Relaxed point defects in ScNbC2 (R-3m)

Each is one defect in a periodic cell, named by the atoms that it adds and removes. Nearby atoms may have rearranged, and its site needn't be the most stable one. Unless it was free, the lattice is the bulk crystal's, which may come from another functional.

One C vacancy (C29Nb15Sc15), relaxed in r2SCAN:
59
Lattice="-4.8033 8.3195 0 8.0054 -0.9244 -5.3025 -8.0054 -0.9244 -5.3025" pbc="T T T"
Sc -4.805 6.473 -10.589
C -1.593 -0.935 -9.175
C 1.594 -0.93 -9.18
C -3.201 1.847 -9.203
C -0.005 1.81 -9.192
C -4.806 4.636 -9.174
C -1.635 4.638 -9.19
Nb -3.172 -0.005 -7.951
Nb 0.009 0.127 -8.032
Nb -4.801 2.796 -7.959
Nb -6.517 5.478 -8.035
Nb -3.098 5.489 -8.038
Nb 3.167 -0.018 -7.938
Nb -1.616 2.765 -7.943
Nb 0.031 5.542 -7.93
C -4.81 0.919 -6.694
C -1.592 0.924 -6.715
C 1.587 0.906 -6.718
C -6.4 3.72 -6.699
C -3.193 3.707 -6.708
C 0.017 3.712 -6.702
C -7.991 6.459 -6.705
C -1.62 6.469 -6.711
Sc -4.794 -0.914 -5.319
Sc -1.646 -0.895 -5.255
Sc 1.647 -0.891 -5.25
Sc 4.796 -0.916 -5.313
Sc -3.207 1.846 -5.296
Sc 0 1.84 -5.303
Sc -6.393 1.854 -5.32
Sc 3.209 1.854 -5.29
Sc -7.992 4.625 -5.323
Sc -4.802 4.569 -5.262
Sc -1.614 4.62 -5.311
Sc 1.603 4.608 -5.317
C -3.182 -0.003 -3.916
C -0.004 -0.024 -3.922
C 3.188 -0.001 -3.911
C -4.797 2.795 -3.912
C -1.598 2.778 -3.899
C 1.6 2.764 -3.898
C -6.404 5.545 -3.916
C -3.202 5.562 -3.914
C 0.03 5.566 -3.889
Nb -0.021 3.647 -2.653
Nb -4.791 6.496 -2.665
Nb -1.624 0.917 -2.637
Nb 1.622 0.949 -2.636
Nb -6.376 3.73 -2.63
Nb -3.203 3.679 -2.649
Nb -1.636 6.474 -2.634
C -3.199 1.844 -1.402
C 0.006 1.859 -1.404
C -4.812 4.609 -1.397
C -1.613 4.618 -1.396
C -6.412 7.402 -1.4
C -3.197 7.388 -1.4
Sc -1.613 2.778 -0.014
Sc -3.205 5.531 -0.021
